Relaxed structures: Pb(001) on Al-ended Nb2AlC(0001) (211 MAX structure)

The metal film is strained to fit the substrate, and the learned potential PET-MAD placed it. DFT then relaxed the substrate's upper half and the film's two nearest planes, with the rest of the film rigid.

The interface (24 Al, 24 C, 48 Nb and 32 Pb atoms), relaxed in r2SCAN+rVV10:
128
Lattice="-1.5495 8.0513 0 -12.3958 0 0 0 0 32.8132" pbc="T T F"
Nb -12.394 1.791 5.5
Nb -9.296 1.791 5.5
Nb -6.197 1.791 5.5
Nb -3.098 1.791 5.5
Nb -10.845 4.475 5.5
Nb -7.746 4.475 5.5
Nb -4.647 4.475 5.5
Nb -1.548 4.475 5.5
Nb -12.394 7.159 5.5
Nb -9.296 7.159 5.5
Nb -6.197 7.159 5.5
Nb -3.098 7.159 5.5
C -12.395 0.002 6.677
C -9.296 0.002 6.677
C -6.197 0.002 6.677
C -3.098 0.002 6.677
C -10.845 2.686 6.677
C -7.746 2.686 6.677
C -4.647 2.686 6.677
C -1.549 2.686 6.677
C -12.395 5.369 6.677
C -9.296 5.369 6.677
C -6.197 5.369 6.677
C -3.098 5.369 6.677
Nb -10.846 0.896 7.939
Nb -7.747 0.896 7.939
Nb -4.648 0.896 7.939
Nb -1.549 0.896 7.939
Nb -12.395 3.58 7.939
Nb -9.296 3.58 7.939
Nb -6.197 3.58 7.939
Nb -3.099 3.58 7.939
Nb -10.846 6.264 7.939
Nb -7.747 6.264 7.939
Nb -4.648 6.264 7.939
Nb -1.549 6.264 7.939
Al -12.396 1.789 10.19
Al -9.297 1.789 10.19
Al -6.198 1.789 10.19
Al -3.099 1.789 10.19
Al -10.846 4.473 10.19
Al -7.747 4.473 10.19
Al -4.648 4.473 10.19
Al -1.549 4.473 10.19
Al -12.396 7.157 10.19
Al -9.297 7.157 10.19
Al -6.198 7.157 10.19
Al -3.099 7.157 10.19
Nb -10.841 0.9 12.433
Nb -7.748 0.901 12.429
Nb -4.644 0.9 12.422
Nb -1.543 0.898 12.425
Nb -12.389 3.58 12.426
Nb -9.295 3.584 12.429
Nb -6.197 3.584 12.423
Nb -3.095 3.585 12.422
Nb -10.844 6.272 12.43
Nb -7.746 6.269 12.425
Nb -4.644 6.269 12.424
Nb -1.543 6.267 12.426
C -12.394 0.004 13.676
C -9.294 0.01 13.687
C -6.197 0.009 13.674
C -3.092 0.007 13.674
C -10.843 2.687 13.684
C -7.749 2.693 13.678
C -4.646 2.692 13.668
C -1.544 2.685 13.671
C -12.393 5.375 13.675
C -9.293 5.38 13.677
C -6.197 5.376 13.671
C -3.096 5.374 13.674
Nb -12.397 1.788 14.934
Nb -9.293 1.799 14.943
Nb -6.195 1.803 14.919
Nb -3.097 1.799 14.913
Nb -10.842 4.482 14.918
Nb -7.747 4.487 14.928
Nb -4.649 4.482 14.914
Nb -1.546 4.474 14.914
Nb -12.399 7.164 14.934
Nb -9.293 7.171 14.935
Nb -6.192 7.167 14.917
Nb -3.094 7.161 14.924
Al -10.848 0.888 17.143
Al -4.706 0.888 17.109
Al -6.243 3.547 17.12
Al -12.33 3.55 17.099
Al -9.286 3.644 17.144
Al -3.119 3.633 17.123
Al -7.732 6.245 17.135
Al -1.477 6.223 17.135
Al -10.877 6.29 17.108
Al -4.704 6.281 17.12
Al -7.68 0.91 17.162
Al -1.555 0.95 17.15
Pb -3.319 1.92 19.532
Pb -2.993 7.168 19.518
Pb -1.029 4.356 19.567
Pb -8.031 2.569 19.656
Pb -5.39 4.787 19.661
Pb -10.086 5.408 19.684
Pb -7.56 7.705 19.665
Pb -10.901 0.821 20.02
Pb -8.35 0.106 22.086
Pb -1.002 1.407 22.194
Pb -5.75 2.272 22.242
Pb -10.71 3.361 22.167
Pb -3.127 4.411 22.242
Pb -7.809 5.163 22.204
Pb -12.694 6.393 22.198
Pb -5.27 7.349 22.197
Pb -10.876 0.825 24.722
Pb -3.323 1.831 24.722
Pb -8.165 2.837 24.722
Pb -13.007 3.844 24.722
Pb -5.453 4.85 24.722
Pb -10.295 5.857 24.722
Pb -2.742 6.863 24.722
Pb -7.584 7.87 24.722
Pb -8.455 0.321 27.199
Pb -0.902 1.328 27.199
Pb -5.744 2.334 27.199
Pb -10.586 3.341 27.199
Pb -3.032 4.347 27.199
Pb -7.874 5.353 27.199
Pb -12.717 6.36 27.199
Pb -5.163 7.366 27.199

The strained film alone (32 Pb atoms), relaxed in r2SCAN+rVV10:
32
Lattice="-1.5495 8.0513 0 -12.3958 0 0 0 0 32.8132" pbc="T T F"
Pb -10.888 0.834 19.799
Pb -3.33 1.839 19.809
Pb -8.165 2.824 19.78
Pb -12.973 3.819 19.797
Pb -5.464 4.832 19.785
Pb -10.262 5.812 19.768
Pb -2.749 6.852 19.82
Pb -7.6 7.847 19.791
Pb -8.46 0.32 22.077
Pb -0.912 1.325 22.088
Pb -5.748 2.338 22.087
Pb -10.599 3.345 22.08
Pb -3.033 4.355 22.07
Pb -7.878 5.346 22.083
Pb -12.727 6.361 22.082
Pb -5.178 7.373 22.084
Pb -10.876 0.825 24.722
Pb -3.323 1.831 24.722
Pb -8.165 2.837 24.722
Pb -13.007 3.844 24.722
Pb -5.453 4.85 24.722
Pb -10.295 5.857 24.722
Pb -2.742 6.863 24.722
Pb -7.584 7.87 24.722
Pb -8.455 0.321 27.199
Pb -0.902 1.328 27.199
Pb -5.744 2.334 27.199
Pb -10.586 3.341 27.199
Pb -3.032 4.347 27.199
Pb -7.874 5.353 27.199
Pb -12.717 6.36 27.199
Pb -5.163 7.366 27.199

The substrate's slab alone (24 Al, 24 C and 48 Nb atoms), relaxed in r2SCAN+rVV10:
96
Lattice="-1.5495 8.0513 0 -12.3958 0 0 0 0 32.8132" pbc="T T F"
Nb -12.394 1.791 5.5
Nb -9.296 1.791 5.5
Nb -6.197 1.791 5.5
Nb -3.098 1.791 5.5
Nb -10.845 4.475 5.5
Nb -7.746 4.475 5.5
Nb -4.647 4.475 5.5
Nb -1.548 4.475 5.5
Nb -12.394 7.159 5.5
Nb -9.296 7.159 5.5
Nb -6.197 7.159 5.5
Nb -3.098 7.159 5.5
C -12.395 0.002 6.677
C -9.296 0.002 6.677
C -6.197 0.002 6.677
C -3.098 0.002 6.677
C -10.845 2.686 6.677
C -7.746 2.686 6.677
C -4.647 2.686 6.677
C -1.549 2.686 6.677
C -12.395 5.369 6.677
C -9.296 5.369 6.677
C -6.197 5.369 6.677
C -3.098 5.369 6.677
Nb -10.846 0.896 7.939
Nb -7.747 0.896 7.939
Nb -4.648 0.896 7.939
Nb -1.549 0.896 7.939
Nb -12.395 3.58 7.939
Nb -9.296 3.58 7.939
Nb -6.197 3.58 7.939
Nb -3.099 3.58 7.939
Nb -10.846 6.264 7.939
Nb -7.747 6.264 7.939
Nb -4.648 6.264 7.939
Nb -1.549 6.264 7.939
Al -12.396 1.789 10.19
Al -9.297 1.789 10.19
Al -6.198 1.789 10.19
Al -3.099 1.789 10.19
Al -10.846 4.473 10.19
Al -7.747 4.473 10.19
Al -4.648 4.473 10.19
Al -1.549 4.473 10.19
Al -12.396 7.157 10.19
Al -9.297 7.157 10.19
Al -6.198 7.157 10.19
Al -3.099 7.157 10.19
Nb -10.846 0.895 12.423
Nb -7.747 0.895 12.423
Nb -4.648 0.895 12.423
Nb -1.549 0.895 12.423
Nb -12.396 3.578 12.423
Nb -9.297 3.578 12.423
Nb -6.198 3.578 12.423
Nb -3.099 3.578 12.423
Nb -10.846 6.262 12.423
Nb -7.747 6.262 12.423
Nb -4.648 6.262 12.423
Nb -1.549 6.262 12.423
C -9.296 -0.001 13.669
C -6.197 -0.001 13.669
C -3.098 -0.001 13.669
C 0.001 -0.001 13.669
C -10.845 2.683 13.669
C -7.746 2.683 13.669
C -4.647 2.683 13.669
C -1.548 2.683 13.669
C -12.395 5.367 13.669
C -9.296 5.367 13.669
C -6.197 5.367 13.669
C -3.098 5.367 13.669
Nb -12.393 1.788 14.922
Nb -9.294 1.788 14.922
Nb -6.195 1.788 14.922
Nb -3.096 1.788 14.922
Nb -10.844 4.472 14.922
Nb -7.745 4.472 14.922
Nb -4.646 4.472 14.922
Nb -1.547 4.472 14.922
Nb -12.393 7.156 14.922
Nb -9.294 7.156 14.922
Nb -6.195 7.156 14.922
Nb -3.096 7.156 14.922
Al -10.846 0.894 17.129
Al -7.747 0.894 17.129
Al -4.648 0.894 17.129
Al -1.549 0.894 17.129
Al -12.396 3.578 17.129
Al -9.297 3.578 17.129
Al -6.198 3.578 17.129
Al -3.099 3.578 17.129
Al -10.846 6.262 17.129
Al -7.747 6.262 17.129
Al -4.648 6.262 17.129
Al -1.549 6.262 17.129

The strained film alone (32 Pb atoms), relaxed in r2SCAN+rVV10:
32
Lattice="-1.5495 8.0513 0 -12.3958 0 0 0 0 32.8132" pbc="T T F"
Pb -10.837 0.901 19.477
Pb -3.283 1.907 19.477
Pb -8.125 2.914 19.477
Pb -12.967 3.92 19.477
Pb -5.413 4.927 19.477
Pb -10.255 5.933 19.477
Pb -2.702 6.939 19.477
Pb -7.544 7.946 19.477
Pb -8.415 0.398 21.765
Pb -0.862 1.404 21.765
Pb -5.704 2.41 21.765
Pb -10.546 3.417 21.765
Pb -2.992 4.423 21.765
Pb -7.834 5.43 21.765
Pb -12.676 6.436 21.765
Pb -5.123 7.443 21.765
Pb -10.837 0.903 24.383
Pb -3.283 1.91 24.383
Pb -8.125 2.916 24.383
Pb -12.967 3.923 24.383
Pb -5.413 4.929 24.383
Pb -10.256 5.936 24.383
Pb -2.702 6.942 24.383
Pb -7.544 7.948 24.383
Pb -8.416 0.4 26.86
Pb -0.862 1.407 26.86
Pb -5.704 2.413 26.86
Pb -10.546 3.42 26.86
Pb -2.992 4.426 26.86
Pb -7.835 5.432 26.86
Pb -12.677 6.439 26.86
Pb -5.123 7.445 26.86
